Relaxed surfaces of Al2MnMg (P4/nmm)

Miller indices refer to the conventional cell with roughly a = 2.9 Å, c = 15.0 Å. A slab's termination, or an adsorbate's site, needn't be the most stable one. Unless it was free, the lattice is the bulk crystal's, which may come from another functional.

A (001) slab (4 Al, 2 Mg and 2 Mn atoms, net moment 5.8 μB), relaxed in RPBE:
8
Lattice="2.8907 0 0 0 2.8907 0 0 0 27.6469" pbc="T T F"
Mg 0 1.445 7.168
Al 1.445 0 9.447
Mn 0 1.445 11.136
Al 1.445 0 12.799
Al 0 1.445 14.848
Mn 1.445 0 16.51
Al 0 1.445 18.2
Mg 1.445 0 20.479

A (001) slab with H added as an adsorbate (16 Al, 1 H, 8 Mg and 8 Mn atoms, net moment 22.4 μB), relaxed in RPBE with the first 24 atoms held:
33
Lattice="5.7814 0 0 0 5.7814 0 0 0 27.6469" pbc="T T F"
Mg 0 1.445 5.918
Mg 2.891 1.445 5.918
Mg 0 4.336 5.918
Mg 2.891 4.336 5.918
Al 1.445 0 8.197
Al 4.336 0 8.197
Al 1.445 2.891 8.197
Al 4.336 2.891 8.197
Mn 0 1.445 9.886
Mn 2.891 1.445 9.886
Mn 0 4.336 9.886
Mn 2.891 4.336 9.886
Al 1.445 0 11.549
Al 4.336 0 11.549
Al 1.445 2.891 11.549
Al 4.336 2.891 11.549
Al 0 1.445 13.598
Al 2.891 1.445 13.598
Al 0 4.336 13.598
Al 2.891 4.336 13.598
Mn 1.445 0 15.26
Mn 4.336 0 15.26
Mn 1.445 2.891 15.26
Mn 4.336 2.891 15.26
Al 0.017 1.445 16.916
Al 2.874 1.445 16.916
Al 0.033 4.336 16.954
Al 2.858 4.336 16.954
Mg 4.336 0.01 19.078
Mg 4.336 2.881 19.078
Mg 1.445 2.932 19.303
Mg 1.445 5.74 19.303
H 1.445 4.336 20.587

A (001) slab with N added as an adsorbate (16 Al, 8 Mg, 8 Mn and 1 N atoms, net moment 21.9 μB), relaxed in RPBE with the first 24 atoms held:
33
Lattice="5.7814 0 0 0 5.7814 0 0 0 27.6469" pbc="T T F"
Mg 0 1.445 5.918
Mg 2.891 1.445 5.918
Mg 0 4.336 5.918
Mg 2.891 4.336 5.918
Al 1.445 0 8.197
Al 4.336 0 8.197
Al 1.445 2.891 8.197
Al 4.336 2.891 8.197
Mn 0 1.445 9.886
Mn 2.891 1.445 9.886
Mn 0 4.336 9.886
Mn 2.891 4.336 9.886
Al 1.445 0 11.549
Al 4.336 0 11.549
Al 1.445 2.891 11.549
Al 4.336 2.891 11.549
Al 0 1.445 13.598
Al 2.891 1.445 13.598
Al 0 4.336 13.598
Al 2.891 4.336 13.598
Mn 1.445 0 15.26
Mn 4.336 0 15.26
Mn 1.445 2.891 15.26
Mn 4.336 2.891 15.26
Al 2.891 1.445 16.868
Al 0 4.336 16.868
Al 2.891 4.336 16.909
Al 0 1.445 16.968
N 0 1.445 18.943
Mg 1.452 2.897 19.157
Mg 4.329 2.897 19.157
Mg 1.452 5.775 19.157
Mg 4.329 5.775 19.157

A (001) slab (16 Al, 8 Mg and 8 Mn atoms, net moment 22.8 μB), relaxed in RPBE with the first 24 atoms held:
32
Lattice="5.7814 0 0 0 5.7814 0 0 0 27.6469" pbc="T T F"
Mg 0 1.445 5.918
Mg 2.891 1.445 5.918
Mg 0 4.336 5.918
Mg 2.891 4.336 5.918
Al 1.445 0 8.197
Al 4.336 0 8.197
Al 1.445 2.891 8.197
Al 4.336 2.891 8.197
Mn 0 1.445 9.886
Mn 2.891 1.445 9.886
Mn 0 4.336 9.886
Mn 2.891 4.336 9.886
Al 1.445 0 11.549
Al 4.336 0 11.549
Al 1.445 2.891 11.549
Al 4.336 2.891 11.549
Al 0 1.445 13.598
Al 2.891 1.445 13.598
Al 0 4.336 13.598
Al 2.891 4.336 13.598
Mn 1.445 0 15.26
Mn 4.336 0 15.26
Mn 1.445 2.891 15.26
Mn 4.336 2.891 15.26
Al 0 1.445 16.944
Al 2.891 1.445 16.943
Al 0 4.336 16.943
Al 2.891 4.336 16.944
Mg 1.445 0 19.227
Mg 4.336 0 19.227
Mg 1.445 2.891 19.227
Mg 4.336 2.891 19.227
